Relaxed crystal structures

SrAg4Sb2 (R-3m), relaxed in PBEsol:
{"group": "R-3m", "cell": {"a": 4.679, "c": 24.849}, "sites": [["Sr", "3a", 0, 0, 0], ["Ag", "6c", 0, 0, 0.1429], ["Ag", "6c", 0, 0, 0.4369], ["Sb", "6c", 0, 0, 0.2556]]}

SrScSb (I4/mmm), relaxed in r2SCAN:
{"group": "I4/mmm", "cell": {"a": 4.653, "c": 16.87}, "sites": [["Sr", "4e", 0, 0, 0.3286], ["Sc", "4c", 0, 0.5, 0], ["Sb", "4e", 0, 0, 0.122]]}

SrTi2RuSb (P4/nmm), relaxed in r2SCAN:
{"group": "P4/nmm", "origin": 2, "cell": {"a": 4.339, "c": 11.908}, "sites": [["Sr", "2c", 0.25, 0.25, 0.6199], ["Ti", "4f", 0.75, 0.25, 0.1273], ["Ru", "2c", 0.25, 0.25, -0.0037], ["Sb", "2c", 0.25, 0.25, 0.2957]]}

SrZr2RuSb (P4/nmm), relaxed in r2SCAN:
{"group": "P4/nmm", "origin": 2, "cell": {"a": 4.519, "c": 12.25}, "sites": [["Sr", "2c", 0.25, 0.25, 0.6125], ["Zr", "4f", 0.75, 0.25, 0.1353], ["Ru", "2c", 0.25, 0.25, -0.0031], ["Sb", "2c", 0.25, 0.25, 0.3169]]}
